Relaxed structures: Ni3Sn4 with Al on 6 of 12 Sn sites

The cell and atoms relaxed within their starting symmetry. The learned potential PET-MAD chose the sites of any additives.

The crystal (Al6Ni9Sn6), relaxed in r2SCAN:
{"group": "P-1", "cell": {"a": 6.348, "b": 6.762, "c": 8.394, "alpha": 75.49, "beta": 74.9, "gamma": 79.11}, "sites": [["Al", "2i", 0.2645, 0.9867, 0.3208], ["Al", "2i", 0.443, 0.3499, 0.3203], ["Al", "2i", 0.4651, 0.2284, 0.9275], ["Ni", "1f", 0.5, 0, 0.5], ["Ni", "2i", 0.1717, 0.013, 0.0541], ["Ni", "2i", 0.1811, 0.6636, 0.2701], ["Ni", "2i", 0.1816, 0.3232, 0.1644], ["Ni", "2i", 0.4988, 0.3296, 0.608], ["Sn", "2i", 0.128, 0.5901, 0.5991], ["Sn", "2i", 0.159, 0.6725, 0.9629], ["Sn", "2i", 0.1907, 0.104, 0.7241]]}
